Relaxed structures from a DFT study of an adlayer of atomic F on Si-terminated hexagonal MoSi2(10-11)

They can include metastable forms and reference structures, such as a clean host or a free molecule. Learned potentials proposed many of the starting structures, and made any amorphous part.

A slab (FMo18Si42), relaxed in rev-vdW-DF2 with the first 27 atoms held:
61
Lattice="10.3614 0 0 -1.1248 10.3002 0 0 0 22.5" pbc="T T F"
Si 4.466 0.665 6
Si 9.451 2.389 6.018
Si 7.545 4.098 6
Si 2.169 5.822 6.018
Si 0.262 7.532 6
Si 5.248 9.255 6.018
Si 1.502 1.751 6.596
Si 4.58 5.184 6.596
Si 7.659 8.617 6.596
Si 7.383 1.099 7.139
Mo 5.476 2.832 7.148
Si 0.1 4.532 7.139
Mo 8.555 6.265 7.148
Si 3.179 7.965 7.139
Mo 1.273 9.699 7.148
Mo 9.818 0.487 7.717
Mo 2.536 3.92 7.717
Mo 5.614 7.354 7.717
Si 3.408 1.566 8.296
Mo 8.417 3.292 8.287
Si 6.487 4.999 8.296
Mo 1.134 6.726 8.287
Si -0.796 8.433 8.296
Mo 4.213 10.159 8.287
Si 0.491 2.657 8.839
Si 3.57 6.09 8.839
Si 6.649 9.524 8.839
Si 1.388 0.373 9.371
Si 6.359 2.104 9.44
Si 4.469 3.807 9.364
Si 9.435 5.544 9.422
Si 7.545 7.236 9.375
Si 2.16 8.975 9.431
Si 8.767 1.483 10.103
Si 1.48 4.915 10.075
Si 4.563 8.356 10.088
Mo 2.334 2.558 10.476
Mo 5.423 5.993 10.47
Mo 8.499 9.419 10.467
Si 4.274 0.848 10.586
Si 7.347 4.247 10.641
Si 0.069 7.706 10.588
Mo 9.798 3.645 11.13
Mo 6.713 0.193 11.21
Mo 2.501 7.067 11.178
Mo 5.23 3.067 11.589
Mo 8.339 6.48 11.617
Mo 1.048 9.926 11.613
Si 0.296 1.29 11.843
Si 3.382 4.722 11.808
Si 6.475 8.134 11.822
Si 0.385 5.832 12.225
Si 3.448 9.294 12.239
Si 7.583 2.402 12.38
Si 3.228 1.732 12.833
Si 1.486 3.455 12.815
Si 6.261 5.164 12.825
Si 4.551 6.882 12.819
Si 9.4 8.594 12.819
Si 7.663 10.268 12.803
F 7.971 2.691 13.943

A slab (FMo18Si42), relaxed in rev-vdW-DF2 with the first 27 atoms held:
61
Lattice="10.3614 0 0 -1.1248 10.3002 0 0 0 22.5" pbc="T T F"
Si 4.466 0.665 6
Si 9.451 2.389 6.018
Si 7.545 4.098 6
Si 2.169 5.822 6.018
Si 0.262 7.532 6
Si 5.248 9.255 6.018
Si 1.502 1.751 6.596
Si 4.58 5.184 6.596
Si 7.659 8.617 6.596
Si 7.383 1.099 7.139
Mo 5.476 2.832 7.148
Si 0.1 4.532 7.139
Mo 8.555 6.265 7.148
Si 3.179 7.965 7.139
Mo 1.273 9.699 7.148
Mo 9.818 0.487 7.717
Mo 2.536 3.92 7.717
Mo 5.614 7.354 7.717
Si 3.408 1.566 8.296
Mo 8.417 3.292 8.287
Si 6.487 4.999 8.296
Mo 1.134 6.726 8.287
Si -0.796 8.433 8.296
Mo 4.213 10.159 8.287
Si 0.491 2.657 8.839
Si 3.57 6.09 8.839
Si 6.649 9.524 8.839
Si 1.396 0.372 9.373
Si 6.356 2.111 9.432
Si 4.472 3.808 9.379
Si 9.438 5.53 9.426
Si 7.548 7.237 9.369
Si 2.168 8.97 9.417
Si 8.753 1.478 10.058
Si 1.481 4.909 10.079
Si 4.568 8.347 10.083
Mo 2.366 2.55 10.505
Mo 5.423 5.99 10.473
Mo 8.503 9.424 10.481
Si 4.271 0.838 10.595
Si 7.343 4.264 10.595
Si 0.06 7.69 10.569
Mo 6.707 0.185 11.169
Mo 9.782 3.62 11.162
Mo 2.492 7.07 11.17
Mo 5.293 3.076 11.62
Mo 8.335 6.485 11.606
Mo 1.04 9.896 11.62
Si 0.225 1.251 11.806
Si 3.381 4.725 11.811
Si 6.476 8.143 11.832
Si 7.688 2.383 12.224
Si 0.365 5.857 12.24
Si 3.469 9.26 12.216
Si 1.436 3.536 12.836
Si 6.308 5.206 12.83
Si 4.548 6.879 12.826
Si 9.372 8.578 12.823
Si 7.64 10.295 12.861
Si 2.671 1.575 12.959
F 4.191 2.08 13.546

A slab (F4Mo18Si42), relaxed in rev-vdW-DF2 with the first 27 atoms held:
64
Lattice="10.3614 0 0 -1.1248 10.3002 0 0 0 22.5" pbc="T T F"
Si 4.466 0.665 6
Si 9.451 2.389 6.018
Si 7.545 4.098 6
Si 2.169 5.822 6.018
Si 0.262 7.532 6
Si 5.248 9.255 6.018
Si 1.502 1.751 6.596
Si 4.58 5.184 6.596
Si 7.659 8.617 6.596
Si 7.383 1.099 7.139
Mo 5.476 2.832 7.148
Si 0.1 4.532 7.139
Mo 8.555 6.265 7.148
Si 3.179 7.965 7.139
Mo 1.273 9.699 7.148
Mo 9.818 0.487 7.717
Mo 2.536 3.92 7.717
Mo 5.614 7.354 7.717
Si 3.408 1.566 8.296
Mo 8.417 3.292 8.287
Si 6.487 4.999 8.296
Mo 1.134 6.726 8.287
Si -0.796 8.433 8.296
Mo 4.213 10.159 8.287
Si 0.491 2.657 8.839
Si 3.57 6.09 8.839
Si 6.649 9.524 8.839
Si 1.386 0.366 9.377
Si 6.37 2.098 9.401
Si 4.459 3.799 9.383
Si 9.453 5.53 9.407
Si 7.538 7.236 9.385
Si 2.178 8.961 9.419
Si 8.765 1.454 10.047
Si 1.489 4.903 10.055
Si 4.572 8.321 10.058
Si 4.298 0.781 10.513
Mo 2.336 2.537 10.544
Si 7.378 4.236 10.476
Mo 5.423 5.955 10.54
Si 0.101 7.686 10.473
Mo 8.492 9.394 10.561
Mo 6.702 0.202 11.113
Mo 9.773 3.631 11.161
Mo 2.5 7.066 11.193
Mo 5.292 3.028 11.611
Mo 8.373 6.465 11.612
Mo 1.084 9.907 11.599
Si 0.286 1.225 11.786
Si 3.384 4.662 11.808
Si 6.433 8.119 11.818
Si 7.685 2.359 12.229
Si 0.401 5.82 12.234
Si 3.458 9.264 12.414
Si 8.65 0.149 12.744
Si 3.506 1.537 12.697
Si 1.378 3.579 12.735
Si 6.667 4.919 12.714
Si 4.497 6.941 12.711
Si -0.566 8.322 12.741
F 3.744 9.45 14.023
F 4.614 6.435 14.248
F 1.454 3.068 14.275
F 7.63 9.907 14.269

A slab (F4Mo18Si42), relaxed in rev-vdW-DF2 with the first 27 atoms held:
64
Lattice="10.3614 0 0 -1.1248 10.3002 0 0 0 22.5" pbc="T T F"
Si 4.466 0.665 6
Si 9.451 2.389 6.018
Si 7.545 4.098 6
Si 2.169 5.822 6.018
Si 0.262 7.532 6
Si 5.248 9.255 6.018
Si 1.502 1.751 6.596
Si 4.58 5.184 6.596
Si 7.659 8.617 6.596
Si 7.383 1.099 7.139
Mo 5.476 2.832 7.148
Si 0.1 4.532 7.139
Mo 8.555 6.265 7.148
Si 3.179 7.965 7.139
Mo 1.273 9.699 7.148
Mo 9.818 0.487 7.717
Mo 2.536 3.92 7.717
Mo 5.614 7.354 7.717
Si 3.408 1.566 8.296
Mo 8.417 3.292 8.287
Si 6.487 4.999 8.296
Mo 1.134 6.726 8.287
Si -0.796 8.433 8.296
Mo 4.213 10.159 8.287
Si 0.491 2.657 8.839
Si 3.57 6.09 8.839
Si 6.649 9.524 8.839
Si 1.385 0.367 9.389
Si 6.385 2.119 9.406
Si 4.465 3.808 9.372
Si 9.435 5.524 9.416
Si 7.547 7.24 9.386
Si 2.165 8.948 9.411
Si 4.562 8.333 10.041
Si 8.761 1.468 10.061
Si 1.481 4.894 10.052
Si 4.285 0.791 10.467
Mo 5.431 6.004 10.472
Si 0.087 7.66 10.485
Mo 2.346 2.539 10.564
Si 7.331 4.287 10.581
Mo 8.488 9.401 10.553
Mo 6.676 0.209 11.148
Mo 9.758 3.623 11.137
Mo 2.514 7.051 11.156
Mo 5.274 3.046 11.62
Mo 8.377 6.488 11.638
Mo 1.094 9.886 11.631
Si 0.305 1.235 11.795
Si 3.384 4.701 11.815
Si 6.404 8.11 11.754
Si 7.661 2.422 12.239
Si 0.408 5.801 12.24
Si 3.52 9.188 12.232
Si 8.643 0.187 12.727
Si 3.635 1.443 12.715
Si 1.372 3.601 12.737
Si -0.632 8.374 12.71
Si 4.544 6.864 12.859
Si 5.717 4.816 13.35
F 7.296 5.506 13.443
F 1.462 3.045 14.26
F 7.618 9.939 14.253
F 5.596 4.406 14.908

A slab (F4Mo18Si42), relaxed in rev-vdW-DF2 with the first 27 atoms held:
64
Lattice="10.3614 0 0 -1.1248 10.3002 0 0 0 22.5" pbc="T T F"
Si 4.466 0.665 6
Si 9.451 2.389 6.018
Si 7.545 4.098 6
Si 2.169 5.822 6.018
Si 0.262 7.532 6
Si 5.248 9.255 6.018
Si 1.502 1.751 6.596
Si 4.58 5.184 6.596
Si 7.659 8.617 6.596
Si 7.383 1.099 7.139
Mo 5.476 2.832 7.148
Si 0.1 4.532 7.139
Mo 8.555 6.265 7.148
Si 3.179 7.965 7.139
Mo 1.273 9.699 7.148
Mo 9.818 0.487 7.717
Mo 2.536 3.92 7.717
Mo 5.614 7.354 7.717
Si 3.408 1.566 8.296
Mo 8.417 3.292 8.287
Si 6.487 4.999 8.296
Mo 1.134 6.726 8.287
Si -0.796 8.433 8.296
Mo 4.213 10.159 8.287
Si 0.491 2.657 8.839
Si 3.57 6.09 8.839
Si 6.649 9.524 8.839
Si 1.386 0.369 9.385
Si 6.368 2.107 9.421
Si 4.462 3.797 9.36
Si 9.441 5.556 9.4
Si 7.54 7.238 9.371
Si 2.148 8.953 9.436
Si 8.756 1.462 10.059
Si 1.476 4.918 10.068
Si 4.555 8.347 10.075
Si 4.293 0.771 10.524
Mo 5.429 5.982 10.462
Mo 8.515 9.406 10.492
Mo 2.319 2.538 10.552
Si 7.337 4.232 10.596
Si 0.073 7.707 10.584
Mo 6.738 0.201 11.148
Mo 9.766 3.663 11.088
Mo 2.518 7.048 11.199
Mo 5.257 3.043 11.576
Mo 8.314 6.467 11.608
Mo 1.083 9.943 11.615
Si 0.224 1.28 11.773
Si 3.407 4.685 11.805
Si 6.36 8.118 11.821
Si 0.354 5.837 12.239
Si 7.627 2.443 12.387
Si 3.452 9.229 12.418
Si 3.549 1.535 12.708
Si 1.323 3.619 12.711
Si 8.726 0.059 12.812
Si 6.292 5.127 12.815
Si 4.568 6.782 12.826
Si 8.841 8.424 12.96
F 0.008 8.942 13.515
F 7.924 2.704 13.977
F 3.711 9.404 14.03
F 1.433 3.1 14.246

A slab (F4Mo18Si42), relaxed in rev-vdW-DF2 with the first 27 atoms held:
64
Lattice="10.3614 0 0 -1.1248 10.3002 0 0 0 22.5" pbc="T T F"
Si 4.466 0.665 6
Si 9.451 2.389 6.018
Si 7.545 4.098 6
Si 2.169 5.822 6.018
Si 0.262 7.532 6
Si 5.248 9.255 6.018
Si 1.502 1.751 6.596
Si 4.58 5.184 6.596
Si 7.659 8.617 6.596
Si 7.383 1.099 7.139
Mo 5.476 2.832 7.148
Si 0.1 4.532 7.139
Mo 8.555 6.265 7.148
Si 3.179 7.965 7.139
Mo 1.273 9.699 7.148
Mo 9.818 0.487 7.717
Mo 2.536 3.92 7.717
Mo 5.614 7.354 7.717
Si 3.408 1.566 8.296
Mo 8.417 3.292 8.287
Si 6.487 4.999 8.296
Mo 1.134 6.726 8.287
Si -0.796 8.433 8.296
Mo 4.213 10.159 8.287
Si 0.491 2.657 8.839
Si 3.57 6.09 8.839
Si 6.649 9.524 8.839
Si 1.38 0.366 9.365
Si 6.349 2.1 9.41
Si 4.455 3.805 9.381
Si 9.454 5.523 9.429
Si 7.541 7.233 9.383
Si 2.173 8.991 9.417
Si 8.762 1.474 10.061
Si 1.487 4.908 10.084
Si 4.557 8.326 10.051
Mo 2.345 2.545 10.459
Si 7.392 4.244 10.487
Mo 5.41 5.953 10.546
Si 0.096 7.653 10.508
Si 4.274 0.808 10.612
Mo 8.487 9.405 10.553
Mo 6.698 0.207 11.107
Mo 2.51 7.076 11.131
Mo 9.809 3.617 11.216
Mo 5.261 3.045 11.612
Mo 8.355 6.477 11.604
Mo 1.063 9.916 11.579
Si 0.33 1.253 11.807
Si 3.326 4.682 11.817
Si 6.42 8.115 11.798
Si 7.652 2.379 12.242
Si 0.388 5.823 12.427
Si 3.409 9.291 12.412
Si 8.635 0.161 12.719
Si 6.662 4.914 12.72
Si 4.446 6.967 12.699
Si -0.657 8.379 12.705
Si 3.228 1.711 12.807
Si 1.5 3.35 12.819
F 0.642 5.952 14.042
F 3.712 9.543 14.002
F 4.584 6.481 14.238
F 7.611 9.959 14.258

A slab (F6Mo18Si42), relaxed in rev-vdW-DF2 with the first 27 atoms held:
66
Lattice="10.3614 0 0 -1.1248 10.3002 0 0 0 22.5" pbc="T T F"
Si 4.466 0.665 6
Si 9.451 2.389 6.018
Si 7.545 4.098 6
Si 2.169 5.822 6.018
Si 0.262 7.532 6
Si 5.248 9.255 6.018
Si 1.502 1.751 6.596
Si 4.58 5.184 6.596
Si 7.659 8.617 6.596
Si 7.383 1.099 7.139
Mo 5.476 2.832 7.148
Si 0.1 4.532 7.139
Mo 8.555 6.265 7.148
Si 3.179 7.965 7.139
Mo 1.273 9.699 7.148
Mo 9.818 0.487 7.717
Mo 2.536 3.92 7.717
Mo 5.614 7.354 7.717
Si 3.408 1.566 8.296
Mo 8.417 3.292 8.287
Si 6.487 4.999 8.296
Mo 1.134 6.726 8.287
Si -0.796 8.433 8.296
Mo 4.213 10.159 8.287
Si 0.491 2.657 8.839
Si 3.57 6.09 8.839
Si 6.649 9.524 8.839
Si 1.381 0.366 9.383
Si 6.384 2.129 9.412
Si 4.463 3.805 9.359
Si 9.422 5.535 9.412
Si 7.535 7.237 9.387
Si 2.167 8.956 9.423
Si 8.757 1.463 10.056
Si 1.47 4.907 10.05
Si 4.556 8.341 10.067
Si 4.297 0.772 10.501
Mo 5.428 5.994 10.453
Si 0.09 7.665 10.485
Mo 8.487 9.383 10.543
Mo 2.336 2.542 10.554
Si 7.328 4.256 10.634
Mo 6.707 0.211 11.129
Mo 9.777 3.636 11.095
Mo 2.523 7.062 11.194
Mo 5.25 3.046 11.593
Mo 8.369 6.493 11.632
Mo 1.071 9.911 11.606
Si 0.254 1.244 11.803
Si 3.372 4.689 11.787
Si 6.371 8.106 11.778
Si 0.391 5.801 12.241
Si 7.593 2.427 12.397
Si 3.472 9.227 12.438
Si 8.632 0.086 12.693
Si 3.55 1.495 12.695
Si 1.343 3.588 12.722
Si -0.613 8.378 12.716
Si 4.534 6.773 12.808
Si 5.715 4.774 13.366
F 7.279 5.492 13.435
F 7.958 2.71 13.967
F 3.711 9.409 14.049
F 1.464 3.057 14.249
F 7.653 9.892 14.228
F 5.568 4.396 14.921

A slab (F6Mo18Si42), relaxed in rev-vdW-DF2 with the first 27 atoms held:
66
Lattice="10.3614 0 0 -1.1248 10.3002 0 0 0 22.5" pbc="T T F"
Si 4.466 0.665 6
Si 9.451 2.389 6.018
Si 7.545 4.098 6
Si 2.169 5.822 6.018
Si 0.262 7.532 6
Si 5.248 9.255 6.018
Si 1.502 1.751 6.596
Si 4.58 5.184 6.596
Si 7.659 8.617 6.596
Si 7.383 1.099 7.139
Mo 5.476 2.832 7.148
Si 0.1 4.532 7.139
Mo 8.555 6.265 7.148
Si 3.179 7.965 7.139
Mo 1.273 9.699 7.148
Mo 9.818 0.487 7.717
Mo 2.536 3.92 7.717
Mo 5.614 7.354 7.717
Si 3.408 1.566 8.296
Mo 8.417 3.292 8.287
Si 6.487 4.999 8.296
Mo 1.134 6.726 8.287
Si -0.796 8.433 8.296
Mo 4.213 10.159 8.287
Si 0.491 2.657 8.839
Si 3.57 6.09 8.839
Si 6.649 9.524 8.839
Si 1.379 0.363 9.378
Si 6.373 2.103 9.416
Si 4.458 3.797 9.378
Si 9.452 5.537 9.416
Si 7.537 7.23 9.378
Si 2.169 8.97 9.416
Si 8.764 1.463 10.058
Si 1.481 4.896 10.058
Si 4.56 8.33 10.058
Si 4.313 0.779 10.507
Mo 2.34 2.522 10.53
Si 7.392 4.213 10.507
Mo 5.419 5.956 10.53
Si 0.11 7.646 10.507
Mo 8.498 9.389 10.53
Mo 6.721 0.194 11.14
Mo 9.8 3.628 11.14
Mo 2.517 7.061 11.14
Mo 5.279 3.051 11.598
Mo 8.358 6.484 11.598
Mo 1.075 9.917 11.598
Si 0.261 1.229 11.801
Si 3.34 4.662 11.801
Si 6.419 8.096 11.801
Si 7.643 2.391 12.446
Si 0.361 5.825 12.446
Si 3.44 9.258 12.446
Si 8.648 0.056 12.7
Si 3.537 1.532 12.691
Si 1.365 3.489 12.7
Si 6.616 4.965 12.691
Si 4.444 6.922 12.7
Si -0.667 8.399 12.691
F 7.898 2.541 14.059
F 0.616 5.974 14.059
F 3.695 9.407 14.059
F 1.515 2.997 14.236
F 4.594 6.43 14.236
F 7.672 9.863 14.236

A slab (F6Mo18Si42), relaxed in rev-vdW-DF2 with the first 27 atoms held:
66
Lattice="10.3614 0 0 -1.1248 10.3002 0 0 0 22.5" pbc="T T F"
Si 4.466 0.665 6
Si 9.451 2.389 6.018
Si 7.545 4.098 6
Si 2.169 5.822 6.018
Si 0.262 7.532 6
Si 5.248 9.255 6.018
Si 1.502 1.751 6.596
Si 4.58 5.184 6.596
Si 7.659 8.617 6.596
Si 7.383 1.099 7.139
Mo 5.476 2.832 7.148
Si 0.1 4.532 7.139
Mo 8.555 6.265 7.148
Si 3.179 7.965 7.139
Mo 1.273 9.699 7.148
Mo 9.818 0.487 7.717
Mo 2.536 3.92 7.717
Mo 5.614 7.354 7.717
Si 3.408 1.566 8.296
Mo 8.417 3.292 8.287
Si 6.487 4.999 8.296
Mo 1.134 6.726 8.287
Si -0.796 8.433 8.296
Mo 4.213 10.159 8.287
Si 0.491 2.657 8.839
Si 3.57 6.09 8.839
Si 6.649 9.524 8.839
Si 1.383 0.373 9.361
Si 6.353 2.13 9.428
Si 4.462 3.808 9.364
Si 9.419 5.527 9.419
Si 7.535 7.236 9.382
Si 2.175 8.982 9.423
Si 8.756 1.467 10.052
Si 1.466 4.914 10.057
Si 4.558 8.354 10.098
Mo 2.341 2.573 10.463
Mo 5.42 5.987 10.456
Si 0.081 7.676 10.489
Si 4.238 0.845 10.647
Si 7.342 4.245 10.636
Mo 8.497 9.388 10.565
Mo 6.695 0.213 11.097
Mo 9.801 3.628 11.127
Mo 2.51 7.066 11.202
Mo 5.251 3.095 11.589
Mo 8.35 6.487 11.613
Mo 1.03 9.908 11.588
Si 0.254 1.254 11.816
Si 3.311 4.681 11.765
Si 6.427 8.123 11.816
Si 0.38 5.8 12.245
Si 7.58 2.429 12.412
Si 3.406 9.323 12.382
Si 8.591 0.111 12.697
Si 1.408 3.403 12.838
Si 6.303 5.203 12.822
Si 4.512 6.778 12.806
Si -0.391 8.247 12.938
Si 2.599 1.331 13.386
F 4.149 2.072 13.444
F 7.892 2.696 13.996
F 3.743 9.528 13.964
F 7.508 9.992 14.248
F -0.663 8.289 14.527
F 2.443 1.006 14.95

A slab (F6Mo18Si42), relaxed in rev-vdW-DF2 with the first 27 atoms held:
66
Lattice="10.3614 0 0 -1.1248 10.3002 0 0 0 22.5" pbc="T T F"
Si 4.466 0.665 6
Si 9.451 2.389 6.018
Si 7.545 4.098 6
Si 2.169 5.822 6.018
Si 0.262 7.532 6
Si 5.248 9.255 6.018
Si 1.502 1.751 6.596
Si 4.58 5.184 6.596
Si 7.659 8.617 6.596
Si 7.383 1.099 7.139
Mo 5.476 2.832 7.148
Si 0.1 4.532 7.139
Mo 8.555 6.265 7.148
Si 3.179 7.965 7.139
Mo 1.273 9.699 7.148
Mo 9.818 0.487 7.717
Mo 2.536 3.92 7.717
Mo 5.614 7.354 7.717
Si 3.408 1.566 8.296
Mo 8.417 3.292 8.287
Si 6.487 4.999 8.296
Mo 1.134 6.726 8.287
Si -0.796 8.433 8.296
Mo 4.213 10.159 8.287
Si 0.491 2.657 8.839
Si 3.57 6.09 8.839
Si 6.649 9.524 8.839
Si 1.384 0.376 9.355
Si 6.339 2.087 9.434
Si 4.461 3.801 9.382
Si 9.449 5.556 9.425
Si 7.537 7.232 9.368
Si 2.159 8.998 9.42
Si 8.756 1.48 10.071
Si 1.468 4.913 10.059
Si 4.551 8.353 10.073
Mo 2.344 2.564 10.452
Si 7.369 4.203 10.52
Mo 5.407 5.961 10.534
Mo 8.508 9.419 10.456
Si 0.067 7.681 10.625
Si 4.253 0.825 10.66
Mo 6.742 0.187 11.145
Mo 9.814 3.642 11.143
Mo 2.498 7.085 11.113
Mo 5.266 3.077 11.62
Mo 8.335 6.493 11.588
Mo 1.007 9.938 11.591
Si 0.228 1.266 11.798
Si 3.273 4.678 11.766
Si 6.455 8.126 11.813
Si 7.652 2.358 12.417
Si 0.363 5.842 12.411
Si 3.325 9.293 12.417
Si 6.624 4.971 12.702
Si 4.411 6.97 12.675
Si 1.417 3.367 12.796
Si 9.384 8.582 12.833
Si 7.635 10.224 12.794
Si 2.611 1.361 13.384
F 4.172 2.081 13.447
F 7.916 2.542 14.023
F 0.625 6.082 14.005
F 3.726 9.58 13.976
F 4.555 6.503 14.219
F 2.463 0.998 14.942

A slab (F8Mo18Si42), relaxed in rev-vdW-DF2 with the first 27 atoms held:
68
Lattice="10.3614 0 0 -1.1248 10.3002 0 0 0 22.5" pbc="T T F"
Si 4.466 0.665 6
Si 9.451 2.389 6.018
Si 7.545 4.098 6
Si 2.169 5.822 6.018
Si 0.262 7.532 6
Si 5.248 9.255 6.018
Si 1.502 1.751 6.596
Si 4.58 5.184 6.596
Si 7.659 8.617 6.596
Si 7.383 1.099 7.139
Mo 5.476 2.832 7.148
Si 0.1 4.532 7.139
Mo 8.555 6.265 7.148
Si 3.179 7.965 7.139
Mo 1.273 9.699 7.148
Mo 9.818 0.487 7.717
Mo 2.536 3.92 7.717
Mo 5.614 7.354 7.717
Si 3.408 1.566 8.296
Mo 8.417 3.292 8.287
Si 6.487 4.999 8.296
Mo 1.134 6.726 8.287
Si -0.796 8.433 8.296
Mo 4.213 10.159 8.287
Si 0.491 2.657 8.839
Si 3.57 6.09 8.839
Si 6.649 9.524 8.839
Si 1.408 0.371 9.349
Si 6.338 2.098 9.438
Si 4.468 3.799 9.367
Si 9.437 5.546 9.422
Si 7.553 7.249 9.354
Si 2.172 9.001 9.427
Si 8.721 1.446 10.098
Si 1.467 4.923 10.083
Si 4.55 8.358 10.065
Mo 2.357 2.571 10.436
Mo 5.42 5.986 10.46
Mo 8.549 9.408 10.479
Si 7.34 4.291 10.555
Si 0.085 7.66 10.615
Si 4.266 0.823 10.689
Mo 2.535 7.064 11.112
Mo 9.782 3.618 11.2
Mo 6.7 0.199 11.265
Si 0.298 1.275 11.628
Mo 5.27 3.102 11.619
Mo 8.291 6.497 11.591
Mo 1.06 9.954 11.603
Si 6.38 8.127 11.74
Si 3.328 4.709 11.767
Si 7.648 2.496 12.185
Si 0.268 5.846 12.411
Si 3.38 9.261 12.415
Si 1.416 3.339 12.771
Si 6.324 5.185 12.828
Si 4.553 6.817 12.795
Si 8.886 8.575 12.805
Si 2.673 1.413 13.374
F 4.22 2.127 13.488
F 0.01 8.94 13.498
Si 7.358 0.027 13.656
F 0.662 6.127 13.965
F 3.313 9.382 14.044
F 8.026 9.506 13.992
F 7.807 1.319 14.538
F 5.718 9.351 14.81
F 2.467 0.997 14.911

A slab (F8Mo18Si42), relaxed in rev-vdW-DF2 with the first 27 atoms held:
68
Lattice="10.3614 0 0 -1.1248 10.3002 0 0 0 22.5" pbc="T T F"
Si 4.466 0.665 6
Si 9.451 2.389 6.018
Si 7.545 4.098 6
Si 2.169 5.822 6.018
Si 0.262 7.532 6
Si 5.248 9.255 6.018
Si 1.502 1.751 6.596
Si 4.58 5.184 6.596
Si 7.659 8.617 6.596
Si 7.383 1.099 7.139
Mo 5.476 2.832 7.148
Si 0.1 4.532 7.139
Mo 8.555 6.265 7.148
Si 3.179 7.965 7.139
Mo 1.273 9.699 7.148
Mo 9.818 0.487 7.717
Mo 2.536 3.92 7.717
Mo 5.614 7.354 7.717
Si 3.408 1.566 8.296
Mo 8.417 3.292 8.287
Si 6.487 4.999 8.296
Mo 1.134 6.726 8.287
Si -0.796 8.433 8.296
Mo 4.213 10.159 8.287
Si 0.491 2.657 8.839
Si 3.57 6.09 8.839
Si 6.649 9.524 8.839
Si 1.396 0.372 9.321
Si 6.348 2.111 9.422
Si 4.469 3.808 9.379
Si 9.43 5.546 9.405
Si 7.54 7.249 9.381
Si 2.185 8.965 9.431
Si 1.482 4.908 10.035
Si 8.736 1.428 10.088
Si 4.574 8.355 10.102
Mo 2.341 2.567 10.457
Mo 5.457 5.992 10.48
Si 0.099 7.657 10.488
Mo 8.527 9.382 10.527
Si 7.337 4.305 10.576
Si 4.231 0.823 10.659
Mo 9.792 3.631 11.129
Mo 6.659 0.243 11.2
Mo 2.524 7.036 11.201
Si 0.318 1.33 11.612
Mo 5.266 3.069 11.619
Mo 8.412 6.52 11.611
Mo 0.974 9.907 11.574
Si 3.271 4.642 11.796
Si 6.471 8.222 11.819
Si 7.687 2.456 12.164
Si 0.438 5.795 12.233
Si 3.304 9.285 12.403
Si 4.61 6.971 12.79
Si 1.383 3.356 12.852
Si 5.815 5.034 12.929
Si -0.478 8.256 12.899
Si 2.571 1.307 13.424
F 4.112 2.033 13.465
F 7.355 5.534 13.486
Si 7.114 0.37 13.655
F 8.125 1.929 13.861
F 3.417 9.299 14.039
F 7.048 9.699 14.374
F -0.695 8.347 14.494
F 6.157 0.811 14.851
F 2.409 0.938 14.976

A slab (F8Mo18Si42), relaxed in rev-vdW-DF2 with the first 27 atoms held:
68
Lattice="10.3614 0 0 -1.1248 10.3002 0 0 0 22.5" pbc="T T F"
Si 4.466 0.665 6
Si 9.451 2.389 6.018
Si 7.545 4.098 6
Si 2.169 5.822 6.018
Si 0.262 7.532 6
Si 5.248 9.255 6.018
Si 1.502 1.751 6.596
Si 4.58 5.184 6.596
Si 7.659 8.617 6.596
Si 7.383 1.099 7.139
Mo 5.476 2.832 7.148
Si 0.1 4.532 7.139
Mo 8.555 6.265 7.148
Si 3.179 7.965 7.139
Mo 1.273 9.699 7.148
Mo 9.818 0.487 7.717
Mo 2.536 3.92 7.717
Mo 5.614 7.354 7.717
Si 3.408 1.566 8.296
Mo 8.417 3.292 8.287
Si 6.487 4.999 8.296
Mo 1.134 6.726 8.287
Si -0.796 8.433 8.296
Mo 4.213 10.159 8.287
Si 0.491 2.657 8.839
Si 3.57 6.09 8.839
Si 6.649 9.524 8.839
Si 1.383 0.379 9.366
Si 6.339 2.088 9.431
Si 4.46 3.8 9.38
Si 9.454 5.558 9.419
Si 7.542 7.236 9.36
Si 2.152 9.002 9.422
Si 8.749 1.479 10.061
Si 1.464 4.918 10.069
Si 4.542 8.354 10.054
Mo 2.353 2.568 10.447
Si 7.372 4.188 10.518
Mo 5.408 5.963 10.535
Mo 8.509 9.432 10.451
Si 0.038 7.692 10.65
Si 4.24 0.823 10.654
Mo 6.733 0.196 11.132
Mo 9.816 3.636 11.142
Mo 2.498 7.086 11.096
Mo 5.273 3.082 11.616
Mo 8.31 6.479 11.597
Mo 1.029 9.947 11.607
Si 0.19 1.24 11.79
Si 3.28 4.687 11.759
Si 6.417 8.128 11.785
Si 7.669 2.328 12.432
Si 0.324 5.851 12.395
Si 3.369 9.306 12.419
Si 6.619 4.955 12.694
Si 4.403 6.983 12.671
Si 1.397 3.375 12.785
Si 7.591 10.21 12.798
Si 2.643 1.425 13.347
F 4.202 2.121 13.447
Si 8.773 8.202 13.386
F -0.032 8.906 13.448
F 7.898 2.57 14.035
F 0.658 6.116 13.969
F 3.701 9.577 13.995
F 4.563 6.489 14.205
F 2.465 0.993 14.882
F 8.607 7.82 14.935
